Relaxed structures from a DFT study of C at the coincidence interface of Mo(110) with β-Si3N4(0001)

They can include metastable forms and reference structures, such as a clean host or a free molecule. Learned potentials proposed many of the starting structures, and made any amorphous part.

A periodic cell (CMo90N64Si48), relaxed in r2SCAN with the first 43 atoms held:
203
Lattice="0 7.7175 0 -13.6428 0 0 -1.589 -1.1952 25.0863" pbc="T T T"
Mo -8.42 0.877 0.298
Mo -11.044 1.123 0.42
Mo -5.679 1.087 0.377
Mo -12.134 3.573 0.398
Mo -6.43 3.648 0.365
Mo -1.152 3.65 0.389
Mo -9.145 3.692 0.401
Mo -12.894 6.326 0.419
Mo -1.97 6.362 0.403
Mo -0.095 1.065 0.539
Mo -3.803 3.901 0.468
Mo -4.747 6.328 0.488
Mo -2.956 1.171 0.599
Mo -10.226 6.048 0.669
Mo -7.429 6.262 0.733
N -11.529 1.501 22.033
N -2.222 1.028 22.066
N -6.637 1.457 22.091
Si -14.833 2.458 22.116
N -9.056 4.964 22.099
N -4.761 5.199 22.065
N -13.46 5.405 22.12
Si -10.848 -0.092 22.189
Si -8.401 1.648 22.213
Si -4.013 3.615 22.18
N -2.261 3.849 22.215
Si -1.586 5.47 22.223
Si -7.99 6.339 22.232
N -9.079 0.025 22.329
N -4.514 -0.034 23.431
Si -12.052 2.371 23.426
N -13.751 2.521 23.428
Si -2.784 0.249 23.51
Si -5.623 1.343 23.496
Si -12.49 5.491 23.542
Si -5.175 6.053 23.508
N -11.491 -0.788 23.635
N -8.998 2.539 23.582
N -4.45 2.666 23.573
N -11.335 4.028 23.596
Si -9.538 4.213 23.588
N -6.906 6.341 23.62
N -2.11 6.243 23.74
Mo -10.153 2.354 2.575
Mo -7.41 2.398 2.601
Mo -0.166 4.972 2.6
Mo -11.981 7.514 2.641
Mo -6.5 -0.108 2.716
Mo -12.901 2.39 2.698
Mo -4.703 2.436 2.67
Mo -1.97 2.443 2.653
Mo -11.077 4.907 2.685
Mo -8.311 4.922 2.742
Mo -5.595 4.966 2.721
Mo -2.88 5.008 2.674
Mo -9.249 7.545 2.683
Mo -1.068 7.534 2.669
Mo -3.808 7.552 2.677
Mo -13.801 1.11 4.883
Mo -11.064 1.099 4.897
Mo -8.353 1.111 4.881
Mo -5.604 1.117 4.885
Mo -2.876 1.113 4.898
Mo -11.985 3.66 4.893
Mo -9.251 3.661 4.891
Mo -6.511 3.673 4.904
Mo -3.776 3.688 4.899
Mo -1.06 3.692 4.903
Mo -12.885 6.245 4.885
Mo -10.166 6.246 4.894
Mo -7.431 6.254 4.915
Mo -4.703 6.252 4.908
Mo -1.969 6.256 4.904
Mo -11.982 -0.179 7.102
Mo -9.243 -0.174 7.112
Mo -6.513 -0.176 7.131
Mo -3.779 -0.177 7.127
Mo -1.064 -0.181 7.114
Mo -12.888 2.39 7.117
Mo -10.161 2.399 7.118
Mo -7.419 2.404 7.111
Mo -4.684 2.398 7.109
Mo -1.974 2.399 7.12
Mo -13.793 4.956 7.14
Mo -11.068 4.968 7.117
Mo -8.343 4.966 7.111
Mo -5.589 4.972 7.131
Mo -2.873 4.975 7.145
Mo -5.618 1.045 9.304
Mo -13.835 1.139 9.324
Mo -11.058 1.108 9.323
Mo -8.323 1.124 9.313
Mo -9.226 3.693 9.348
Mo -6.509 3.681 9.274
Mo -10.146 6.231 9.35
Mo -7.401 6.232 9.35
Mo -12.89 6.27 9.32
Mo -2.899 1.077 9.354
Mo -11.956 3.668 9.425
Mo -3.781 3.685 9.371
Mo -1.086 3.679 9.387
Mo -4.718 6.237 9.409
Mo -2 6.249 9.399
Mo -12.02 -0.206 11.446
Mo -9.146 -0.119 11.39
Mo -4.745 2.416 11.368
Mo -13.572 4.937 11.445
Mo -1.106 -0.215 11.545
Mo -7.36 2.414 11.483
Mo -8.192 4.826 11.538
Mo -6.486 -0.095 11.631
Mo -13.094 2.132 11.645
Mo -10.285 2.349 11.573
C -11.857 3.738 11.576
Mo -2.857 4.98 11.648
Mo -3.807 -0.073 11.735
Mo -2.09 2.279 11.736
Mo -5.619 5.013 11.651
Mo -10.711 5.303 11.875
N -2.396 0.661 13.125
N -6.775 1.328 13.447
N -11.559 1.39 13.408
N -2.379 3.647 13.371
Si -4.122 3.517 13.509
N -9.192 5.053 13.507
N -4.676 5.182 13.512
Si -1.337 6.064 13.456
Si -10.886 -0.263 13.606
Si -8.51 1.63 13.558
Si -14.331 3.335 13.613
Si -8.007 6.366 13.56
N -9.152 0.001 13.66
N -13.656 4.969 13.78
N -4.604 0.004 14.731
Si -2.844 0.235 14.802
Si -5.7 1.393 14.839
Si -12.043 2.229 14.879
N -11.363 3.857 14.853
Si -9.62 4.096 14.901
Si -5.261 6.092 14.869
N -13.785 2.464 14.998
N -8.896 2.51 14.996
N -4.62 2.765 14.981
Si -12.443 5.218 15.015
N -7.02 6.261 14.985
N -2.028 6.423 14.988
N -11.458 6.665 15.041
N -2.329 1.074 16.28
N -6.633 1.425 16.344
Si -1.233 2.449 16.342
N -2.28 3.874 16.29
N -4.781 5.273 16.346
Si -10.863 -0.192 16.438
N -9.105 0.004 16.398
N -11.587 1.408 16.357
Si -8.387 1.621 16.407
Si -4.049 3.666 16.361
N -9.123 4.913 16.377
N -13.437 5.299 16.448
Si -1.555 5.483 16.378
Si -8.046 6.305 16.408
N -4.571 0.013 17.74
Si -2.814 0.209 17.745
Si -5.62 1.431 17.773
Si -12.116 2.273 17.775
N -13.888 2.407 17.788
N -8.865 2.481 17.843
N -4.554 2.839 17.807
N -11.395 3.884 17.803
Si -9.629 4.072 17.818
Si -5.287 6.118 17.787
N -7.052 6.285 17.842
N -2.055 6.332 17.818
Si -12.439 5.302 17.864
N -11.373 6.708 17.88
N -2.291 1.03 19.202
N -11.604 1.443 19.219
N -6.602 1.464 19.228
Si -1.233 2.444 19.224
N -2.277 3.866 19.242
N -4.8 5.262 19.226
Si -10.844 -0.148 19.299
N -9.085 0.028 19.319
Si -8.365 1.638 19.288
Si -4.036 3.67 19.254
N -9.104 4.913 19.255
N -13.438 5.347 19.289
Si -1.568 5.48 19.278
Si -8.04 6.321 19.295
Si -2.803 0.191 20.649
Si -12.104 2.324 20.629
N -13.869 2.45 20.644
N -11.36 -0.963 20.749
N -4.564 0.003 20.677
Si -5.609 1.427 20.663
N -8.863 2.485 20.727
N -4.524 2.812 20.692
N -11.384 3.934 20.717
Si -9.606 4.089 20.705
Si -12.43 5.353 20.71
Si -5.281 6.105 20.671
N -7.039 6.312 20.73
N -2.077 6.305 20.732

A periodic cell (CMo90N64Si48), relaxed in r2SCAN with the first 43 atoms held:
203
Lattice="0 7.7175 0 -13.6428 0 0 -1.589 -1.1952 25.0863" pbc="T T T"
Mo -8.42 0.877 0.298
Mo -11.044 1.123 0.42
Mo -5.679 1.087 0.377
Mo -12.134 3.573 0.398
Mo -6.43 3.648 0.365
Mo -1.152 3.65 0.389
Mo -9.145 3.692 0.401
Mo -12.894 6.326 0.419
Mo -1.97 6.362 0.403
Mo -0.095 1.065 0.539
Mo -3.803 3.901 0.468
Mo -4.747 6.328 0.488
Mo -2.956 1.171 0.599
Mo -10.226 6.048 0.669
Mo -7.429 6.262 0.733
N -11.529 1.501 22.033
N -2.222 1.028 22.066
N -6.637 1.457 22.091
Si -14.833 2.458 22.116
N -9.056 4.964 22.099
N -4.761 5.199 22.065
N -13.46 5.405 22.12
Si -10.848 -0.092 22.189
Si -8.401 1.648 22.213
Si -4.013 3.615 22.18
N -2.261 3.849 22.215
Si -1.586 5.47 22.223
Si -7.99 6.339 22.232
N -9.079 0.025 22.329
N -4.514 -0.034 23.431
Si -12.052 2.371 23.426
N -13.751 2.521 23.428
Si -2.784 0.249 23.51
Si -5.623 1.343 23.496
Si -12.49 5.491 23.542
Si -5.175 6.053 23.508
N -11.491 -0.788 23.635
N -8.998 2.539 23.582
N -4.45 2.666 23.573
N -11.335 4.028 23.596
Si -9.538 4.213 23.588
N -6.906 6.341 23.62
N -2.11 6.243 23.74
Mo -10.152 2.355 2.576
Mo -7.41 2.4 2.602
Mo -0.169 4.976 2.597
Mo -11.98 7.514 2.639
Mo -6.502 -0.105 2.719
Mo -12.902 2.39 2.693
Mo -4.705 2.441 2.672
Mo -1.974 2.447 2.653
Mo -11.077 4.908 2.682
Mo -8.312 4.925 2.744
Mo -5.597 4.969 2.721
Mo -2.883 5.013 2.672
Mo -9.248 7.546 2.68
Mo -1.073 7.538 2.667
Mo -3.813 7.556 2.678
Mo -13.8 1.115 4.877
Mo -11.064 1.097 4.897
Mo -8.35 1.109 4.886
Mo -5.608 1.123 4.886
Mo -2.884 1.119 4.898
Mo -11.987 3.663 4.883
Mo -9.248 3.663 4.887
Mo -6.517 3.68 4.909
Mo -3.786 3.699 4.908
Mo -1.067 3.697 4.891
Mo -12.888 6.248 4.874
Mo -10.167 6.249 4.895
Mo -7.432 6.26 4.922
Mo -4.713 6.257 4.912
Mo -1.972 6.265 4.897
Mo -11.984 -0.18 7.107
Mo -9.233 -0.182 7.135
Mo -6.52 -0.17 7.148
Mo -3.781 -0.157 7.124
Mo -1.062 -0.166 7.107
Mo -12.893 2.401 7.11
Mo -10.161 2.387 7.092
Mo -7.415 2.413 7.108
Mo -4.693 2.421 7.105
Mo -1.968 2.412 7.113
Mo -13.797 4.97 7.125
Mo -11.077 4.958 7.101
Mo -8.346 4.978 7.115
Mo -2.875 4.994 7.132
Mo -5.609 4.999 7.158
Mo -11.073 1.116 9.317
Mo -8.336 1.136 9.32
Mo -5.604 1.073 9.307
Mo -2.875 1.109 9.329
Mo -13.821 1.162 9.346
Mo -9.263 3.66 9.291
Mo -6.536 3.709 9.292
Mo -3.757 3.724 9.341
Mo -10.187 6.212 9.344
Mo -12.89 6.256 9.304
Mo -11.973 3.652 9.358
Mo -1.071 3.709 9.373
Mo -4.692 6.254 9.405
Mo -1.97 6.275 9.377
Mo -7.434 6.264 9.54
Mo -4.676 2.526 11.321
Mo -9.147 -0.181 11.38
Mo -1.015 -0.173 11.546
Mo -12.047 -0.12 11.466
Mo -7.41 2.435 11.478
Mo -13.62 4.982 11.492
Mo -11.064 5.007 11.545
Mo -3.678 -0.038 11.647
Mo -10.27 2.276 11.595
Mo -12.925 2.373 11.584
Mo -8.535 4.62 11.574
Mo -5.601 5.029 11.593
Mo -2.853 5.008 11.649
Mo -2.046 2.295 11.717
Mo -6.179 0.207 11.759
C -7.359 6.29 11.896
N -2.353 0.678 13.139
N -11.561 1.393 13.335
N -2.365 3.664 13.358
N -6.791 1.389 13.495
Si -4.115 3.543 13.493
N -4.669 5.213 13.495
Si -1.354 6.114 13.475
Si -10.901 -0.328 13.552
N -9.161 -0.061 13.639
Si -8.538 1.594 13.572
Si -14.316 3.359 13.603
N -9.165 4.94 13.577
Si -8.092 6.274 13.629
N -13.671 5.007 13.792
N -4.618 0.03 14.768
Si -2.855 0.261 14.805
Si -5.702 1.426 14.868
Si -12.061 2.201 14.851
N -11.388 3.827 14.858
Si -9.645 4.036 14.94
Si -5.249 6.108 14.866
N -8.946 2.444 15.024
N -13.797 2.454 14.977
N -4.615 2.79 14.973
Si -12.447 5.206 15.015
N -7.02 6.245 14.975
N -2.047 6.442 15.003
N -11.446 6.639 15.017
N -2.337 1.088 16.287
N -11.604 1.38 16.335
Si -1.236 2.455 16.334
N -2.277 3.883 16.287
N -4.775 5.284 16.344
Si -10.863 -0.213 16.421
N -9.102 -0.03 16.401
N -6.638 1.436 16.364
Si -8.396 1.59 16.425
Si -4.044 3.677 16.358
N -9.121 4.878 16.392
N -13.437 5.298 16.448
Si -1.557 5.492 16.381
Si -8.043 6.273 16.417
Si -2.814 0.215 17.748
N -4.572 0.018 17.753
Si -5.619 1.437 17.784
Si -12.12 2.256 17.761
N -13.889 2.405 17.78
N -4.554 2.846 17.805
N -11.397 3.868 17.801
Si -9.631 4.051 17.833
Si -5.28 6.121 17.789
N -7.048 6.273 17.843
N -2.054 6.338 17.822
N -8.878 2.456 17.856
Si -12.439 5.291 17.863
N -11.369 6.694 17.872
N -2.291 1.033 19.205
N -11.608 1.432 19.211
N -6.602 1.463 19.236
Si -1.231 2.445 19.221
N -2.274 3.868 19.24
N -4.794 5.264 19.227
Si -10.844 -0.158 19.292
N -9.084 0.016 19.322
Si -8.366 1.626 19.298
Si -4.033 3.672 19.254
N -9.102 4.902 19.26
N -13.437 5.343 19.289
Si -1.566 5.482 19.279
Si -8.038 6.311 19.298
Si -2.801 0.191 20.65
Si -12.104 2.318 20.624
N -13.868 2.448 20.641
N -11.36 -0.967 20.748
N -4.562 0.003 20.681
Si -5.607 1.428 20.667
N -8.866 2.48 20.731
N -4.522 2.813 20.692
N -11.384 3.929 20.715
Si -9.607 4.084 20.71
Si -12.429 5.35 20.71
Si -5.279 6.105 20.672
N -7.038 6.309 20.731
N -2.075 6.306 20.732

A periodic cell (CMo90N64Si48), relaxed in r2SCAN with the first 43 atoms held:
203
Lattice="0 7.7175 0 -13.6428 0 0 -1.589 -1.1952 25.0863" pbc="T T T"
Mo -8.42 0.877 0.298
Mo -11.044 1.123 0.42
Mo -5.679 1.087 0.377
Mo -12.134 3.573 0.398
Mo -6.43 3.648 0.365
Mo -1.152 3.65 0.389
Mo -9.145 3.692 0.401
Mo -12.894 6.326 0.419
Mo -1.97 6.362 0.403
Mo -0.095 1.065 0.539
Mo -3.803 3.901 0.468
Mo -4.747 6.328 0.488
Mo -2.956 1.171 0.599
Mo -10.226 6.048 0.669
Mo -7.429 6.262 0.733
N -11.529 1.501 22.033
N -2.222 1.028 22.066
N -6.637 1.457 22.091
Si -14.833 2.458 22.116
N -9.056 4.964 22.099
N -4.761 5.199 22.065
N -13.46 5.405 22.12
Si -10.848 -0.092 22.189
Si -8.401 1.648 22.213
Si -4.013 3.615 22.18
N -2.261 3.849 22.215
Si -1.586 5.47 22.223
Si -7.99 6.339 22.232
N -9.079 0.025 22.329
N -4.514 -0.034 23.431
Si -12.052 2.371 23.426
N -13.751 2.521 23.428
Si -2.784 0.249 23.51
Si -5.623 1.343 23.496
Si -12.49 5.491 23.542
Si -5.175 6.053 23.508
N -11.491 -0.788 23.635
N -8.998 2.539 23.582
N -4.45 2.666 23.573
N -11.335 4.028 23.596
Si -9.538 4.213 23.588
N -6.906 6.341 23.62
N -2.11 6.243 23.74
Mo -10.144 2.357 2.572
Mo -7.406 2.402 2.598
Mo -1.961 2.441 2.645
Mo -13.8 4.973 2.591
Mo -11.968 7.514 2.632
Mo -6.496 -0.105 2.712
Mo -12.888 2.389 2.687
Mo -4.7 2.438 2.663
Mo -11.069 4.906 2.677
Mo -8.305 4.925 2.738
Mo -5.591 4.969 2.716
Mo -2.874 5.011 2.666
Mo -9.241 7.548 2.679
Mo -1.059 7.534 2.658
Mo -3.807 7.553 2.67
Mo -13.77 1.104 4.859
Mo -11.048 1.102 4.889
Mo -8.34 1.115 4.876
Mo -5.599 1.123 4.874
Mo -2.859 1.116 4.872
Mo -11.963 3.661 4.875
Mo -9.237 3.667 4.884
Mo -6.508 3.681 4.898
Mo -3.762 3.691 4.876
Mo -1.036 3.695 4.874
Mo -12.864 6.251 4.87
Mo -10.151 6.252 4.893
Mo -7.423 6.263 4.915
Mo -4.7 6.263 4.894
Mo -1.949 6.266 4.875
Mo -11.962 -0.175 7.11
Mo -9.224 -0.161 7.114
Mo -6.51 -0.158 7.131
Mo -3.757 -0.169 7.103
Mo -1.033 -0.168 7.105
Mo -12.859 2.399 7.099
Mo -10.134 2.4 7.104
Mo -7.411 2.423 7.108
Mo -4.68 2.392 7.07
Mo -1.905 2.37 7.058
Mo -13.76 4.963 7.104
Mo -11.051 4.969 7.111
Mo -8.328 4.983 7.121
Mo -5.578 4.994 7.104
Mo -2.835 4.995 7.071
Mo -3.608 3.592 9.128
Mo -11.056 1.137 9.319
Mo -5.605 1.099 9.293
Mo -8.307 1.161 9.334
Mo -9.237 3.702 9.334
Mo -0.995 3.682 9.332
Mo -6.499 3.756 9.326
Mo -10.147 6.244 9.348
Mo -12.855 6.261 9.317
Mo -1.933 6.255 9.348
Mo -13.807 1.14 9.368
Mo -2.856 1.06 9.36
Mo -11.934 3.665 9.365
Mo -7.432 6.289 9.366
Mo -4.705 6.276 9.368
C -4.819 4.503 10.477
Mo -4.697 2.556 11.317
Mo -9.174 -0.118 11.41
Mo -2.905 4.96 11.395
Mo -12.024 -0.147 11.453
Mo -7.412 2.473 11.516
Mo -13.582 4.978 11.497
Mo -1.087 -0.232 11.597
Mo -3.78 -0.018 11.648
Mo -12.905 2.336 11.577
Mo -10.209 2.354 11.599
Mo -8.392 4.857 11.593
Mo -11.007 5.029 11.59
Mo -6.411 0.025 11.675
Mo -2.017 2.288 11.724
Mo -5.82 5.249 11.974
N -2.372 0.695 13.133
N -11.557 1.432 13.352
N -2.362 3.943 13.392
N -6.799 1.364 13.477
Si -4.118 3.548 13.53
Si -1.631 5.727 13.485
Si -10.907 -0.284 13.565
Si -8.535 1.625 13.596
Si -14.288 3.313 13.573
N -9.165 5.017 13.561
Si -8.028 6.353 13.621
N -9.172 -0.015 13.661
N -4.901 5.099 13.705
N -13.691 4.987 13.765
N -4.626 0.001 14.786
Si -2.86 0.226 14.787
N -11.397 3.873 14.848
Si -5.701 1.4 14.859
Si -12.057 2.239 14.858
Si -9.647 4.098 14.928
N -13.806 2.459 14.983
N -8.939 2.501 15.03
N -4.564 2.733 14.996
Si -12.48 5.241 14.996
Si -5.324 6.117 14.994
N -2.131 6.368 14.988
N -11.477 6.676 15.016
N -7.065 6.319 15.064
N -2.32 1.044 16.277
N -11.612 1.416 16.339
Si -1.247 2.434 16.337
N -2.292 3.861 16.304
Si -10.89 -0.182 16.425
N -9.136 0.016 16.424
N -6.646 1.451 16.361
Si -8.405 1.627 16.43
Si -4.059 3.658 16.384
N -9.154 4.918 16.405
N -13.462 5.316 16.438
N -4.81 5.259 16.42
Si -1.586 5.476 16.391
Si -8.089 6.318 16.458
Si -2.827 0.203 17.747
N -4.588 0.009 17.765
Si -5.632 1.431 17.788
Si -12.132 2.276 17.767
N -13.901 2.405 17.782
N -4.556 2.827 17.828
N -11.416 3.886 17.805
Si -9.651 4.074 17.838
Si -5.308 6.116 17.837
N -2.075 6.325 17.829
N -8.883 2.486 17.865
Si -12.459 5.308 17.855
N -7.074 6.294 17.877
N -11.396 6.715 17.87
N -2.297 1.027 19.202
N -11.615 1.445 19.211
N -6.614 1.465 19.241
Si -1.241 2.442 19.223
Si -10.858 -0.146 19.293
N -9.1 0.03 19.333
Si -8.377 1.638 19.3
Si -4.041 3.666 19.267
N -2.283 3.864 19.25
N -9.123 4.918 19.27
N -13.448 5.347 19.288
N -4.81 5.255 19.256
Si -1.577 5.478 19.285
Si -8.058 6.324 19.319
Si -12.109 2.322 20.627
N -13.873 2.447 20.641
N -11.369 -0.961 20.747
N -4.568 0.003 20.685
Si -2.806 0.191 20.651
Si -5.613 1.426 20.668
N -8.871 2.487 20.737
N -4.525 2.807 20.701
N -11.392 3.932 20.72
Si -9.617 4.088 20.714
Si -12.435 5.354 20.707
Si -5.287 6.107 20.686
N -7.044 6.316 20.741
N -2.082 6.305 20.737

A periodic cell (CMo90N64Si48), relaxed in r2SCAN with the first 43 atoms held:
203
Lattice="0 7.7175 0 -13.6428 0 0 -1.589 -1.1952 25.0863" pbc="T T T"
Mo -8.42 0.877 0.298
Mo -11.044 1.123 0.42
Mo -5.679 1.087 0.377
Mo -12.134 3.573 0.398
Mo -6.43 3.648 0.365
Mo -1.152 3.65 0.389
Mo -9.145 3.692 0.401
Mo -12.894 6.326 0.419
Mo -1.97 6.362 0.403
Mo -0.095 1.065 0.539
Mo -3.803 3.901 0.468
Mo -4.747 6.328 0.488
Mo -2.956 1.171 0.599
Mo -10.226 6.048 0.669
Mo -7.429 6.262 0.733
N -11.529 1.501 22.033
N -2.222 1.028 22.066
N -6.637 1.457 22.091
Si -14.833 2.458 22.116
N -9.056 4.964 22.099
N -4.761 5.199 22.065
N -13.46 5.405 22.12
Si -10.848 -0.092 22.189
Si -8.401 1.648 22.213
Si -4.013 3.615 22.18
N -2.261 3.849 22.215
Si -1.586 5.47 22.223
Si -7.99 6.339 22.232
N -9.079 0.025 22.329
N -4.514 -0.034 23.431
Si -12.052 2.371 23.426
N -13.751 2.521 23.428
Si -2.784 0.249 23.51
Si -5.623 1.343 23.496
Si -12.49 5.491 23.542
Si -5.175 6.053 23.508
N -11.491 -0.788 23.635
N -8.998 2.539 23.582
N -4.45 2.666 23.573
N -11.335 4.028 23.596
Si -9.538 4.213 23.588
N -6.906 6.341 23.62
N -2.11 6.243 23.74
Mo -10.159 2.357 2.573
Mo -7.415 2.4 2.599
Mo -0.174 4.976 2.598
Mo -11.986 7.514 2.639
Mo -6.503 -0.105 2.715
Mo -12.909 2.391 2.693
Mo -4.707 2.439 2.671
Mo -1.976 2.447 2.653
Mo -11.087 4.907 2.678
Mo -8.316 4.924 2.741
Mo -5.598 4.965 2.72
Mo -2.887 5.011 2.674
Mo -9.254 7.547 2.678
Mo -1.077 7.538 2.668
Mo -3.814 7.556 2.677
Mo -13.813 1.117 4.881
Mo -11.081 1.1 4.885
Mo -8.361 1.112 4.873
Mo -5.612 1.124 4.882
Mo -2.891 1.124 4.909
Mo -12 3.665 4.88
Mo -9.262 3.663 4.88
Mo -6.519 3.68 4.907
Mo -3.784 3.697 4.902
Mo -1.074 3.701 4.899
Mo -10.176 6.248 4.893
Mo -12.9 6.252 4.882
Mo -7.44 6.255 4.907
Mo -4.712 6.26 4.906
Mo -1.978 6.268 4.902
Mo -12.003 -0.177 7.103
Mo -9.268 -0.189 7.087
Mo -6.525 -0.164 7.119
Mo -1.08 -0.16 7.129
Mo -3.785 -0.149 7.124
Mo -12.911 2.403 7.115
Mo -10.18 2.392 7.089
Mo -7.44 2.407 7.093
Mo -4.712 2.428 7.129
Mo -1.987 2.421 7.13
Mo -13.81 4.974 7.133
Mo -11.091 4.955 7.107
Mo -8.351 4.964 7.114
Mo -5.596 4.989 7.126
Mo -2.882 4.994 7.142
Mo -11.102 1.117 9.315
Mo -8.383 1.09 9.266
Mo -5.646 1.077 9.297
Mo -9.278 3.663 9.312
Mo -6.545 3.727 9.347
Mo -10.185 6.213 9.322
Mo -12.889 6.257 9.322
Mo -7.432 6.25 9.328
Mo -2.917 1.135 9.366
Mo -13.839 1.165 9.352
Mo -11.981 3.66 9.362
Mo -3.77 3.726 9.385
Mo -1.08 3.713 9.385
Mo -4.693 6.293 9.365
Mo -1.984 6.293 9.404
Mo -9.246 -0.228 11.392
Mo -7.65 2.163 11.446
Mo -4.834 2.494 11.377
Mo -1.04 -0.171 11.547
Mo -12.032 -0.137 11.472
Mo -8.363 4.83 11.516
Mo -13.593 4.987 11.493
Mo -6.487 -0.109 11.622
Mo -12.925 2.352 11.583
Mo -10.287 2.367 11.603
C -6.539 3.777 11.597
Mo -10.993 4.991 11.586
Mo -3.745 0.059 11.74
Mo -2.07 2.302 11.716
Mo -2.805 5.009 11.69
Mo -5.399 5.338 11.688
N -2.339 0.688 13.146
N -11.546 1.395 13.353
N -2.318 3.631 13.362
N -6.817 1.24 13.469
Si -4.058 3.5 13.519
N -9.1 4.929 13.53
Si -1.294 6.13 13.488
Si -10.921 -0.339 13.574
Si -8.549 1.526 13.622
Si -14.27 3.346 13.595
N -4.534 5.192 13.573
Si -8.01 6.297 13.569
N -9.191 -0.101 13.656
N -13.636 4.998 13.793
N -4.582 0.016 14.742
Si -2.826 0.257 14.817
Si -5.701 1.383 14.832
Si -12.032 2.205 14.861
N -11.35 3.829 14.854
Si -9.599 4.045 14.908
Si -5.218 6.095 14.88
N -8.922 2.438 15.029
N -13.769 2.456 14.986
N -4.612 2.761 14.979
Si -12.425 5.192 15.029
N -6.99 6.229 14.982
N -1.998 6.453 15.011
N -11.451 6.635 15.039
N -2.32 1.089 16.293
N -11.581 1.38 16.344
N -6.621 1.418 16.35
Si -1.219 2.457 16.335
N -2.27 3.879 16.283
Si -10.846 -0.216 16.431
N -9.085 -0.034 16.403
Si -8.376 1.583 16.433
Si -4.04 3.665 16.363
N -9.101 4.875 16.377
N -4.76 5.275 16.363
Si -1.541 5.485 16.385
Si -8.023 6.266 16.405
N -13.425 5.277 16.456
N -4.56 0.011 17.748
Si -2.803 0.211 17.75
Si -5.608 1.428 17.776
Si -12.106 2.256 17.765
N -13.877 2.404 17.784
N -4.546 2.837 17.81
N -11.383 3.866 17.801
Si -9.617 4.051 17.821
Si -5.274 6.115 17.796
N -7.039 6.27 17.845
N -2.041 6.334 17.823
N -8.861 2.456 17.855
Si -12.427 5.285 17.869
N -11.36 6.691 17.878
N -2.283 1.031 19.206
N -11.601 1.431 19.215
N -6.595 1.458 19.231
Si -1.224 2.443 19.221
N -2.268 3.865 19.24
N -4.788 5.26 19.234
Si -10.837 -0.159 19.297
N -9.078 0.016 19.324
Si -8.358 1.625 19.298
Si -4.028 3.668 19.256
N -9.096 4.901 19.254
N -13.43 5.339 19.291
Si -1.56 5.479 19.28
Si -8.033 6.31 19.295
Si -2.798 0.19 20.65
Si -12.101 2.319 20.625
N -13.865 2.448 20.643
N -4.56 0.002 20.68
Si -5.604 1.425 20.666
N -8.861 2.48 20.73
N -4.52 2.81 20.694
N -11.38 3.929 20.716
Si -9.603 4.085 20.706
Si -12.426 5.349 20.713
Si -5.278 6.104 20.673
N -7.036 6.308 20.732
N -2.072 6.305 20.733
N -11.357 -0.968 20.751
